Relaxed structures: amorphous SiO2/HfO2 with an oxide layer of 75% Tb and 25% Th

Each slab has the added oxide between SiO2 below and HfO2 above. Learned potentials melted, quenched and relaxed it. DFT then relaxed only its middle, for up to 12 steps.

A slab (Hf24O109Si24Tb6Th2), relaxed in r2SCAN:
165
Lattice="10.5 0 0 0 10.5 0 0 0 29" pbc="T T F"
O 0.204 5.249 5.05
O 2.096 7.242 5.184
O 9.776 2.42 5.305
O 10 7.893 5.406
O 7.37 8.236 5.389
O 7.091 1.838 5.451
O 4.869 7.239 5.519
O 8.949 10.359 5.514
Si 0.604 6.722 5.671
Si 8.625 1.405 5.937
Si 10.411 3.842 5.887
Si 3.409 7.758 6.028
Si 8.78 8.806 5.987
O 4.255 3.054 6.055
O 3.461 9.398 6.053
Si 6.324 7.329 6.241
Si 5.748 2.313 6.338
O 7.015 5.874 6.43
O 1.421 3.504 6.47
O 9.135 4.276 6.8
O 5.224 0.851 6.859
O 2.651 1.291 7.046
Si 2.862 2.906 6.977
Si 3.783 0.12 7.084
O 6.499 3.457 7.21
Si 7.624 4.631 7.254
O 0.657 6.54 7.288
O 3.221 7.095 7.506
O 8.755 1.414 7.58
O 8.639 8.682 7.636
O 6.136 8.044 7.705
Si 1.826 6.92 8.33
O 3.176 3.6 8.435
O 3.758 9.966 8.545
Si 7.291 8.768 8.595
O 7.843 4.937 8.818
O 7.026 10.352 8.843
Si 8.033 1.157 9.034
O 0.251 4.031 8.984
O 1.639 8.331 9.088
Si 1.883 4.166 9.368
O 2.096 5.757 9.403
O 7.131 2.409 9.645
Si 9.437 4.825 9.59
Si 2.57 9.57 9.611
O 1.446 0.243 9.794
O 7.331 7.866 9.943
O 9.265 0.899 10.059
O 9.784 6.28 10.079
O 2.066 3.399 10.732
Si 7.245 3.708 10.7
Si 0.131 0.318 10.767
O 8.881 3.888 10.845
O 6.504 5.229 10.876
O 3.301 9.21 10.994
Si 6.628 6.902 11.071
O 5.077 7.335 11.33
O 10.266 9.448 11.478
O 3.421 1.416 11.913
O 0.572 1.513 11.85
Si 2.109 2.287 11.904
Si 4.418 8.68 12.027
O 6.81 3.108 12.136
Th 10.062 7.262 12.108
O 1.784 6.88 12.165
O 7.463 7.105 12.439
O 5.6 9.696 12.415
Tb 5.369 1.481 12.954
Tb 9.094 2.452 13.116
O 1.996 3.15 13.246
O 9.892 5.368 13.286
O 7.798 0.846 13.486
Si 2.619 6.944 13.514
O 3.692 8.238 13.457
Tb 6.075 4.997 13.599
O 3.702 5.778 13.918
Tb 7.349 9.294 13.902
O 4.764 3.339 14.182
O 9.332 8.296 14.15
O 7.958 4.129 14.494
Si 9.514 4.66 14.698
O 10.358 3.277 14.815
O 1.568 7.043 14.769
O 5.036 0.638 14.875
Th 2.837 3.868 15.058
O 6.226 6.213 15.37
Hf 10.375 7.738 15.715
O 9.61 5.745 15.914
O 6.576 9.058 15.932
Tb 4.589 7.462 15.972
O 0.806 9.363 16.171
Si 4.33 0.596 16.278
O 3.187 1.827 16.494
O 3.613 9.647 16.548
O 3.324 5.525 16.624
Tb 7.627 5.625 17.07
O 8.783 7.847 17.316
O 5.482 0.839 17.526
O 8.825 3.648 17.601
O 8.22 0.447 17.843
O 6.172 3.902 17.767
O 0.797 7.335 17.768
O 6.039 7.33 17.827
Hf 7.264 9.104 17.759
Hf 1.871 9.302 17.791
O 1.244 3.964 17.882
O 0.614 0.629 17.952
Hf 7.485 2.308 18.128
Hf 2.166 5.856 18.209
Hf 2.009 2.052 18.282
O 3.274 7.747 18.286
O 2.955 0.203 18.903
O 8.886 5.739 19.142
O 3.699 2.563 19.271
Hf 10.019 4.003 19.266
Hf 9.875 7.472 19.318
Hf 9.762 0.368 19.405
Hf 4.755 0.675 19.423
Hf 5.06 4.061 19.408
Hf 4.888 7.317 19.434
O 3.675 5.541 19.466
O 8.66 9.109 19.558
O 5.77 9.306 19.617
O 8.825 2.243 19.652
O 0.765 9.186 19.736
O 6.182 2.22 19.839
O 0.848 2.31 19.914
O 0.834 5.74 19.865
O 6.139 5.753 19.937
O 4.919 0.496 21.513
O 10.171 0.497 21.512
O 4.919 3.996 21.515
O 10.17 3.995 21.51
O 4.92 7.495 21.511
O 10.169 7.502 21.511
O 2.198 0.5 21.706
O 7.448 0.493 21.712
O 2.198 3.999 21.708
O 7.446 3.992 21.708
O 2.197 7.501 21.704
O 7.447 7.497 21.71
Hf 1.084 2.249 21.995
Hf 6.332 2.243 21.998
Hf 6.333 5.745 21.997
Hf 1.083 5.751 21.992
Hf 6.333 9.246 21.998
Hf 1.081 9.25 21.993
Hf 3.667 0.497 23.098
Hf 8.921 0.495 23.1
Hf 3.669 3.998 23.1
Hf 8.92 3.994 23.095
Hf 3.667 7.499 23.095
Hf 8.92 7.498 23.098
O 2.522 2.25 23.524
O 4.964 2.246 23.472
O 7.773 2.246 23.525
O 10.215 2.249 23.468
O 4.966 5.75 23.471
O 7.775 5.745 23.52
O 10.216 5.75 23.465
O 2.523 5.751 23.519
O 2.517 9.25 23.523
O 4.958 9.246 23.465
O 7.769 9.246 23.531
O 10.211 9.25 23.467

A slab (Hf24O109Si24Tb6Th2), relaxed in r2SCAN:
165
Lattice="10.5 0 0 0 10.5 0 0 0 29" pbc="T T F"
O 7.592 0.254 5.07
O 5.003 0.852 5.061
O 8.409 8.034 5.076
O 2.281 0.068 5.347
O 10.147 10.115 5.296
O 7.334 5.437 5.448
O 4.732 4.597 5.51
O 6.743 2.852 5.616
Si 8.635 9.6 5.598
Si 6.46 1.243 5.731
O 3.147 2.494 5.814
O 2.041 4.934 5.784
Si 3.574 0.929 5.859
O 9.927 5.965 5.881
Si 8.407 6.592 5.906
Si 6.264 4.363 6.066
Si 3.355 4.049 6.199
Si 0.918 10.482 6.245
Si 0.693 5.272 6.652
O 0.814 1.424 6.967
O 8.428 9.501 7.207
O 3.861 0.274 7.335
O 6.341 0.931 7.323
O 0.218 3.897 7.316
O 7.872 6.981 7.398
O 0.94 9.397 7.449
O 5.873 8.886 7.514
O 6.105 4.55 7.697
O 3.555 4.084 7.824
O 1.153 6.205 7.879
Si 7.405 8.448 7.903
Si 5.293 10.36 7.975
Si 0.314 2.493 8.057
O 9.287 2.164 8.451
Si 4.897 4.13 8.738
Si 0.469 9.504 9.037
O 1.319 2.524 9.331
Si 0.906 6.605 9.415
O 5.337 2.816 9.539
O 0.082 8 9.461
O 7.293 8.315 9.527
O 9.67 10.415 9.494
O 5.435 10.25 9.605
O 4.631 5.35 9.703
Si 9.027 1.391 9.869
O 1.773 9.949 9.92
O 4.569 7.884 9.961
O 2.339 6.668 10.119
O 10.444 5.635 10.31
Si 5.862 8.802 10.281
O 7.563 1.733 10.425
Si 3.895 6.506 10.507
Si 1.122 2.47 10.935
Si 6.331 2.801 10.875
O 10.063 1.907 11.101
O 6.801 4.332 11.222
Si 1.899 10.233 11.521
O 2.118 1.39 11.665
O 1.303 3.872 11.667
Tb 7.753 6.515 11.659
O 6.282 8.47 11.78
Si 0.376 5.208 11.865
O 4.185 6.186 12.047
O 5.388 2.313 12.106
O 0.429 9.997 12.177
O 9.38 4.842 12.45
O 2.974 9.482 12.45
O 1.112 6.357 12.648
O 8.053 0.354 13.07
O 9.037 7.612 13.122
Hf 9.857 0.902 13.316
Tb 4.763 7.847 13.419
Th 5.363 4.27 13.521
O 6.737 6.423 13.543
Tb 0.585 8.211 13.613
Tb 3.98 1.03 13.752
O 7.467 3.479 13.824
O 10.018 2.78 13.867
Si 8.968 4.011 13.887
O 5.245 9.72 14.275
O 3.552 3.273 14.358
Hf 6.993 0.066 14.686
O 10.395 10.289 14.814
O 5.757 1.645 14.918
Hf 8.291 6.994 14.898
O 9.013 5.149 15.028
O 4.282 6.477 15.045
O 2.652 0.979 15.423
O 10.42 7.418 15.484
O 8.02 8.968 15.728
O 5.881 4.631 15.763
O 8.129 1.189 15.941
Hf 2.676 2.734 16.159
O 0.768 3.388 16.314
Si 5.237 6.034 16.27
O 6.578 7.015 16.26
Tb 6.635 2.759 16.627
Hf 9.539 10.495 16.717
Si 0.278 7.473 17.077
O 4.4 2.928 17.23
O 1.607 6.723 17.546
O 0.277 9.031 17.533
O 9.317 6.893 17.673
O 4.62 5.991 17.763
Hf 7.426 7.965 17.884
O 8.509 3.206 18.021
Hf 0.187 3.138 18.11
O 10.347 1.088 18.166
O 8.248 9.776 18.214
O 2.168 2.706 18.397
O 6.131 1.701 18.663
O 5.761 8.447 18.827
O 7.193 6.263 18.976
Hf 4.032 2.85 19.198
O 0.367 4.914 19.216
Hf 1.962 6.319 19.52
Hf 7.507 2.878 19.71
O 5.773 4.069 19.655
Hf 5.237 6.088 19.652
Hf 9.252 6.205 19.678
Tb 10.048 9.653 19.7
O 0.431 7.531 19.904
Th 5.958 10.334 19.884
O 3.369 4.715 20.067
O 3.551 7.45 20.104
O 4.013 1.043 20.166
O 8.492 8.098 20.221
O 8.219 0.99 20.288
O 8.554 4.455 20.355
O 1.854 2.723 21.853
O 7.103 2.726 21.864
O 1.851 6.227 21.858
O 7.099 6.229 21.87
O 1.85 9.718 21.853
O 7.097 9.722 21.866
O 4.383 2.722 22.055
O 9.63 2.724 22.059
O 4.382 6.222 22.051
O 9.628 6.224 22.058
O 4.379 9.72 22.06
O 9.626 9.72 22.062
Hf 3.269 0.971 22.337
Hf 8.518 0.972 22.348
Hf 3.268 4.472 22.336
Hf 3.265 7.97 22.339
Hf 8.515 4.473 22.351
Hf 8.512 7.972 22.353
Hf 0.608 2.72 23.442
Hf 5.853 2.721 23.448
Hf 0.602 6.221 23.444
Hf 0.606 9.718 23.443
Hf 5.847 6.221 23.451
Hf 5.851 9.72 23.451
O 1.901 0.968 23.807
O 7.148 0.973 23.819
O 1.901 4.467 23.811
O 7.147 4.469 23.826
O 1.901 7.974 23.817
O 7.147 7.976 23.831
O 4.706 0.973 23.87
O 9.961 0.972 23.871
O 4.704 4.474 23.868
O 9.96 4.474 23.873
O 4.704 7.968 23.87
O 9.959 7.969 23.875

A slab (Hf24O109Si24Tb6Th2), relaxed in r2SCAN:
165
Lattice="10.5 0 0 0 10.5 0 0 0 30" pbc="T T F"
O 1.678 7.81 5.419
O 2.26 10.498 5.652
O 1.025 2.388 5.862
O 1.518 5.007 5.917
O 9.948 6.637 5.884
O 4.038 8.484 6.071
O 7.526 5.428 6.19
Si 1.042 6.544 6.201
Si 2.509 8.99 6.177
Si 2.102 1.363 6.527
O 3.497 2.172 6.517
O 5.747 3.474 6.592
Si 0.705 3.779 6.637
O 9.637 4.157 6.61
O 5.216 6.1 6.552
O 5.687 0.768 6.677
Si 9.001 5.64 6.739
Si 6.244 4.941 7.038
Si 4.978 2.168 7.131
Si 4.938 7.596 7.08
O 6.199 8.6 7.352
O 2.074 9.091 7.73
O 1.365 6.654 7.8
Si 6.011 10.142 7.818
O 1.629 1.094 8.076
O 0.963 3.523 8.239
O 8.922 6.267 8.231
O 4.189 7.248 8.448
O 7.383 0.137 8.486
O 9.574 1.588 8.535
O 6.573 4.87 8.645
Si 1.471 7.997 8.725
O 4.911 2.234 8.775
O 4.709 10.22 8.844
Si 0.591 2.062 8.879
O 10.448 8.305 9.152
Si 8.236 1.189 9.354
O 7.462 2.577 9.536
Si 9.274 7.236 9.474
Si 4.63 1.025 9.854
Si 6.72 3.911 9.952
Si 3.844 7.187 10.044
O 2.35 7.836 10.07
O 8.024 8.04 10.202
O 0.633 2.075 10.473
O 3.724 5.646 10.505
O 8.803 0.595 10.739
O 5.292 3.602 10.655
O 3.313 1.339 10.778
O 9.678 6.524 10.93
O 5.785 0.749 10.97
O 7.517 4.622 11.172
O 4.82 7.831 11.188
Si 10.268 0.981 11.341
Si 4.321 4.55 11.5
O 0.695 10.216 11.551
Si 8.538 7.481 11.682
O 3.093 3.691 12.099
Si 3.181 2.071 12.247
O 7.344 6.786 12.51
Si 5.509 0.548 12.578
Si 7.019 5.205 12.607
O 9.917 1.812 12.707
O 5.331 5.065 12.709
Si 4.38 8.178 12.753
O 9.242 8.442 12.755
O 4.499 9.785 12.81
O 2.848 7.62 12.858
O 4.597 1.841 13.046
Tb 0.922 8.748 13.047
O 2.011 1.592 13.235
O 6.832 0.427 13.4
Si 0.495 1.499 13.873
O 7.555 4.553 13.958
O 4.909 7.548 14.184
Tb 8.399 9.896 14.306
O 0.137 10.495 14.33
O 1.291 5.753 14.475
Hf 2.919 6.818 14.852
O 0.4 2.607 15.035
Tb 5.625 4.117 15.103
O 1.709 8.418 15.16
O 3.573 4.864 15.326
Hf 1.673 4.122 15.585
O 7.931 8.225 15.709
O 8.164 0.29 16.287
O 5.774 2.326 16.295
Tb 8.711 5.329 16.297
O 6.538 5.633 16.306
Tb 5.81 7.699 16.498
O 3.795 9.908 16.532
O 2.342 2.601 16.834
O 3.363 7.251 16.871
O 8.669 3.132 16.969
O 0.439 4.755 16.954
Hf 2.08 9.06 17.023
O 9.95 7.297 17.197
O 0.199 9.998 17.152
Tb 4.026 1.335 17.433
Hf 7.383 1.719 17.365
Hf 8.853 9.02 17.383
Th 0.332 1.851 17.68
O 6.844 8.915 18.074
O 2.273 0.245 18.508
O 8.975 5.338 18.551
Hf 0.365 6.136 18.57
O 5.472 6.79 18.649
O 8.92 0.901 18.691
O 5.861 1.185 18.688
O 2.232 5.242 18.669
O 1.736 7.976 18.912
Hf 3.542 6.769 19.06
O 0.77 2.948 19.542
O 8.908 8.611 19.518
O 3.972 2.994 19.811
O 7.305 3.117 20.097
Th 6.413 8.138 20.112
O 4.049 8.465 20.087
Hf 2.464 9.801 20.249
Hf 2.329 4.024 20.276
Hf 8.668 4.557 20.3
Hf 9.128 10.337 20.334
Hf 5.633 2.039 20.416
O 0.229 5.485 20.594
O 0.55 0.144 20.762
O 7.226 0.288 20.842
O 3.921 0.535 20.826
O 3.62 5.671 20.767
O 7.448 5.987 20.815
O 2.125 4.295 22.425
O 5.628 4.295 22.426
O 9.128 4.296 22.428
O 2.127 9.545 22.414
O 5.624 9.547 22.414
O 9.128 9.55 22.412
O 2.126 1.571 22.608
O 5.627 1.571 22.612
O 9.127 1.576 22.61
O 2.127 6.819 22.619
O 5.628 6.819 22.618
O 9.127 6.822 22.608
Hf 0.376 0.456 22.896
Hf 3.875 0.455 22.894
Hf 7.377 0.458 22.895
Hf 0.376 5.704 22.909
Hf 3.877 5.705 22.91
Hf 7.378 5.704 22.91
Hf 2.127 3.037 24.004
Hf 5.627 3.037 24.006
Hf 9.127 3.038 24.008
Hf 2.127 8.293 24.001
Hf 5.628 8.294 24
Hf 9.128 8.292 23.995
O 0.377 1.888 24.427
O 3.875 1.888 24.424
O 7.377 1.888 24.428
O 0.378 4.33 24.381
O 3.875 4.33 24.379
O 7.376 4.33 24.382
O 0.372 7.143 24.43
O 3.877 7.144 24.433
O 7.381 7.144 24.43
O 0.376 9.583 24.366
O 3.875 9.584 24.368
O 7.373 9.583 24.364

A slab (Hf24O109Si24Tb6Th2), relaxed in r2SCAN:
165
Lattice="10.5 0 0 0 10.5 0 0 0 30" pbc="T T F"
O 0.426 2.668 5.428
O 5.72 2.302 5.493
O 3.056 2.138 5.55
O 8.345 2.953 5.581
O 6.562 4.777 6.059
Si 6.883 3.196 6.188
Si 4.426 1.811 6.341
Si 9.728 3.36 6.289
Si 1.737 2.535 6.384
O 10.031 4.957 6.414
O 4.343 6.039 6.383
O 3.531 8.483 6.461
O 1.696 6.511 6.562
O 4.562 0.267 6.718
Si 3.181 6.99 6.963
Si 5.746 5.693 7.108
O 1.871 3.975 7.152
Si 0.891 5.282 7.254
O 1.403 1.349 7.46
O 6.633 6.939 7.596
Si 4.098 9.515 7.584
O 4.299 2.592 7.764
O 6.863 2.815 7.783
O 9.836 2.84 7.843
O 9.449 0.381 8.318
Si 0.095 1.511 8.416
O 5.412 4.876 8.469
O 5.341 8.984 8.473
Si 5.512 3.273 8.583
O 3.284 7.019 8.598
O 7.892 8.933 8.645
O 2.936 9.624 8.736
O 0.522 5.616 8.792
Si 6.588 8.017 8.8
Si 8.638 10.072 9.42
Si 2.809 8.224 9.639
O 0.438 1.461 10.048
O 1.284 7.845 10.026
O 5.625 2.987 10.15
Si 0.365 6.479 10.14
O 7.591 0.49 10.255
O 9.289 6.87 10.269
O 6.66 7.474 10.314
O 7.383 5.074 10.53
O 9.767 9.618 10.495
Si 7.861 6.557 10.936
O 3.679 8.308 11.035
Si 6.646 3.79 11.131
Si 10.468 0.392 11.216
O 0.862 5.607 11.379
O 7.87 2.826 11.473
Si 7.794 1.244 11.678
O 1.18 10.391 12.139
O 9.297 0.92 12.24
O 5.781 4.168 12.427
O 7.936 6.822 12.524
O 6.496 0.926 12.573
Si 4.121 8.35 12.627
O 5.522 9.146 12.942
Tb 1.8 5.997 13.171
O 3.874 6.863 13.262
O 0.841 7.901 13.412
Si 1.441 9.4 13.387
O 3.055 9.293 13.461
Si 5.887 0.04 13.782
Si 6.051 4.108 14.012
Si 8.147 6.227 14.01
O 9.188 4.999 14.057
O 7.073 2.917 14.369
O 6.672 5.581 14.454
O 4.591 0.523 14.651
O 4.631 4.06 14.767
O 0.886 9.954 14.801
O 7.112 0.264 14.947
O 8.599 7.376 15.083
O 0.992 5.863 15.228
O 5.347 8.263 15.4
Si 7.261 1.85 15.618
Tb 4.447 6.258 15.616
O 1.249 2.886 15.775
Th 10.107 4.258 15.944
Hf 4.014 9.597 16.049
O 8.838 2.085 16.062
Th 0.418 7.87 16.069
O 2.692 8.011 16.18
Tb 0.376 0.955 16.258
Tb 3.914 2.764 16.453
Tb 7.195 8.476 16.519
O 6.073 2.259 16.624
O 2.621 0.458 16.937
O 3.274 4.889 16.872
O 9.427 9.7 16.953
O 6.118 6.192 17.169
O 5.64 9.979 17.208
O 9.853 6.066 17.485
O 0.482 1.112 18.555
O 4.357 3.562 18.706
O 7.751 3.792 18.736
Hf 5.945 4.982 18.712
O 0.762 9.024 18.702
O 0.467 3.977 18.815
O 7.631 8.884 18.769
O 3.879 9.007 18.809
O 7.58 0.951 18.861
Tb 2.572 5.027 18.898
Hf 9.302 10.386 18.945
Hf 2.375 0.011 18.962
O 4.193 1.024 18.958
Hf 5.845 10.364 19.142
Hf 9.227 5.145 19.225
O 4.562 6.161 19.587
O 7.35 6.11 19.682
O 2.136 6.793 20.093
Hf 0.581 2.565 20.321
O 2.263 1.417 20.43
Hf 4.192 2.479 20.421
Hf 7.598 2.464 20.366
O 9.628 6.754 20.365
Hf 3.933 7.832 20.369
Hf 7.773 7.84 20.438
Hf 0.676 8.034 20.42
O 9.406 1.42 20.503
O 5.92 1.295 20.723
O 5.864 8.876 20.742
O 2.446 3.867 20.831
O 5.92 3.86 20.808
O 9.362 9.255 20.765
O 9.361 3.938 20.892
O 2.346 9.263 20.885
O 0.631 2.765 22.517
O 4.133 2.765 22.513
O 7.641 2.763 22.517
O 0.631 8.017 22.506
O 4.132 8.018 22.507
O 7.636 8.012 22.509
O 0.631 0.044 22.7
O 4.135 0.044 22.703
O 7.634 0.04 22.698
O 0.629 5.291 22.708
O 4.13 5.29 22.71
O 7.633 5.29 22.709
Hf 2.379 4.176 22.999
Hf 5.881 4.178 23
Hf 9.381 4.173 23.003
Hf 2.381 9.429 22.987
Hf 5.883 9.427 22.99
Hf 9.382 9.423 22.986
Hf 0.631 1.508 24.096
Hf 4.134 1.512 24.095
Hf 7.634 1.506 24.096
Hf 0.63 6.765 24.092
Hf 4.129 6.766 24.093
Hf 7.632 6.763 24.095
O 2.382 0.362 24.515
O 5.886 0.362 24.518
O 9.38 0.357 24.516
O 2.383 2.803 24.47
O 5.881 2.804 24.47
O 9.382 2.8 24.478
O 2.379 5.616 24.523
O 5.881 5.618 24.522
O 9.379 5.614 24.526
O 2.378 8.057 24.459
O 5.878 8.058 24.465
O 9.382 8.055 24.465

A slab (Hf24O109Si24Tb6Th2), relaxed in r2SCAN:
165
Lattice="10.5 0 0 0 10.5 0 0 0 29" pbc="T T F"
O 8.34 2.939 5.006
O 9.342 5.638 5.245
O 2.795 9.296 5.436
O 4.373 0.968 5.594
O 0.444 3.66 5.604
O 0.24 7.899 5.57
Si 9.357 4.074 5.692
O 2.63 5.498 5.711
O 7.881 7.636 5.967
O 5.598 9.187 6.016
O 5.832 3.13 6.135
Si 9.432 7.019 6.113
Si 4.148 9.952 6.142
O 2.979 3.093 6.211
Si 1.805 4.212 6.336
O 5.072 6.774 6.304
Si 1.552 8.604 6.309
Si 4.413 2.364 6.442
Si 7.42 2.819 6.414
Si 6.339 7.835 6.581
Si 3.541 6.37 6.759
O 8.438 3.956 7.09
O 2.469 7.542 7.174
O 0.802 9.751 7.173
O 7.462 1.465 7.348
O 9.897 6.681 7.653
O 3.784 10.035 7.734
O 1.189 4.68 7.793
O 4.423 2.023 8.031
O 3.766 5.393 8.034
O 6.7 7.83 8.158
Si 0.62 0.262 8.412
O 9.77 1.144 8.398
O 1.883 1.278 8.412
Si 3.447 0.871 8.596
Si 0.252 5.694 8.654
Si 8.202 1.289 8.802
O 7.687 10.254 9.222
Si 3.075 5.516 9.523
O 1.604 6.283 9.518
Si 6.923 8.829 9.481
O 9.832 5.011 9.787
O 7.78 2.38 9.852
O 0.624 10.072 9.902
O 3.744 0.686 10.127
O 2.992 4.003 10.202
O 5.479 9.184 10.193
O 4.345 5.898 10.513
O 7.651 7.854 10.527
O 5.883 3.893 10.922
Si 7.175 2.893 11.264
Si 4.265 4.156 11.253
Si 9.679 4.82 11.416
Si 0.638 10.386 11.491
Si 3.49 1.146 11.626
O 3.261 8.643 11.559
O 8.183 4.116 11.656
Si 4.789 9.158 11.658
Th 6.766 6.302 11.808
O 1.909 0.903 11.934
O 4.037 2.603 11.967
O 9.249 6.236 12.086
O 9.958 0.739 12.173
O 0.27 3.979 12.192
O 0.785 8.954 12.249
O 6.977 1.762 12.349
O 4.545 0.139 12.39
O 4.307 4.924 12.73
O 5.668 8.248 12.652
O 2.133 6.69 12.825
Si 2.201 8.327 12.764
Tb 0.819 2.449 13.622
Si 3.178 5.686 13.61
Tb 8.648 0.213 13.884
O 7.133 6.534 13.922
Tb 5.388 1.713 14.045
O 2.596 9.011 14.183
O 3 1.88 14.266
Tb 9.388 6.473 14.267
O 2.251 4.577 14.354
O 6.517 10.399 14.52
O 3.959 6.671 14.621
O 6.712 3.214 14.745
O 9.2 2.163 14.775
O 8.652 8.642 14.85
Th 6.217 8.299 15.102
O 0.176 0.11 15.249
O 8.979 4.676 15.247
O 0.608 7.398 15.214
Si 8.149 3.333 15.382
Hf 3.039 3.331 15.813
Hf 2.489 7.47 15.85
Tb 2.437 0.184 15.87
O 1.145 2.532 15.928
O 4.505 4.611 16.204
O 4.203 8.718 16.298
O 4.287 1.734 16.386
Hf 10.095 8.9 16.374
Hf 10.056 1.752 16.943
O 8.191 2.813 16.955
O 1.588 8.886 16.996
O 8.944 10.456 17.306
O 2.595 6.256 17.441
O 9.32 7.333 17.381
O 6.666 8.919 17.407
O 2.871 3.435 17.907
O 0.876 0.682 17.996
O 3.378 10.451 18.005
Hf 4.423 5.048 18.085
Hf 4.836 8.912 18.189
Hf 4.392 1.753 18.409
O 10.348 3.048 18.536
O 4.935 6.912 18.479
O 5.57 3.441 18.677
O 5.746 0.318 18.893
Hf 7.715 10.211 18.904
Tb 7.819 3.397 19.091
O 0.66 5.556 19.346
Hf 2.207 6.894 19.337
Hf 9.53 6.939 19.256
Hf 1.83 10.148 19.31
Hf 1.487 3.643 19.396
O 0.711 8.315 19.426
O 8.379 1.409 19.738
O 2.868 1.665 19.825
O 3.157 5.096 19.835
O 8.493 5.311 19.79
O 3.294 8.641 19.773
O 8.467 8.617 19.811
O 1.87 3.374 21.474
O 7.122 3.374 21.465
O 1.872 6.873 21.476
O 7.123 6.874 21.464
O 1.87 10.376 21.475
O 7.121 10.375 21.465
O 4.396 3.37 21.67
O 9.649 3.371 21.665
O 4.397 6.869 21.668
O 9.65 6.871 21.663
O 4.396 10.37 21.67
O 9.648 10.369 21.666
Hf 8.536 1.62 21.95
Hf 8.535 5.12 21.949
Hf 8.536 8.62 21.949
Hf 3.283 1.62 21.962
Hf 3.283 5.119 21.961
Hf 3.285 8.619 21.96
Hf 0.618 3.369 23.057
Hf 5.872 3.369 23.052
Hf 0.618 6.869 23.057
Hf 5.872 6.869 23.051
Hf 0.619 10.369 23.058
Hf 5.872 10.368 23.052
O 1.913 1.623 23.434
O 7.165 1.622 23.422
O 1.913 5.12 23.433
O 7.165 5.122 23.42
O 1.913 8.622 23.431
O 7.165 8.621 23.419
O 4.726 1.619 23.483
O 9.972 1.62 23.478
O 4.725 5.12 23.482
O 9.971 5.121 23.479
O 4.725 8.619 23.483
O 9.971 8.618 23.479
